Relaxed crystal structures

Ta4AlC2 (Cmcm), relaxed in r2SCAN:
{"group": "Cmcm", "cell": {"a": 3.259, "b": 10.555, "c": 11.223}, "sites": [["Ta", "4a", 0, 0, 0], ["Ta", "4c", 0, 0.4132, 0.25], ["Ta", "8f", 0, 0.2642, 0.608], ["Al", "4c", 0, 0.1055, 0.25], ["C", "8f", 0, 0.3636, 0.0608]]}

Ta4InC2 (Cmcm), relaxed in r2SCAN:
{"group": "Cmcm", "cell": {"a": 3.311, "b": 10.937, "c": 11.339}, "sites": [["Ta", "4a", 0, 0, 0], ["Ta", "4c", 0, 0.4039, 0.25], ["Ta", "8f", 0, 0.2525, 0.6028], ["In", "4c", 0, 0.1054, 0.25], ["C", "8f", 0, 0.3667, 0.0581]]}

Nb4InC2 (Cmcm), relaxed in r2SCAN:
{"group": "Cmcm", "cell": {"a": 3.336, "b": 10.942, "c": 11.432}, "sites": [["Nb", "4a", 0, 0, 0], ["Nb", "4c", 0, 0.4053, 0.25], ["Nb", "8f", 0, 0.2521, 0.6018], ["In", "4c", 0, 0.1072, 0.25], ["C", "8f", 0, 0.367, 0.0586]]}
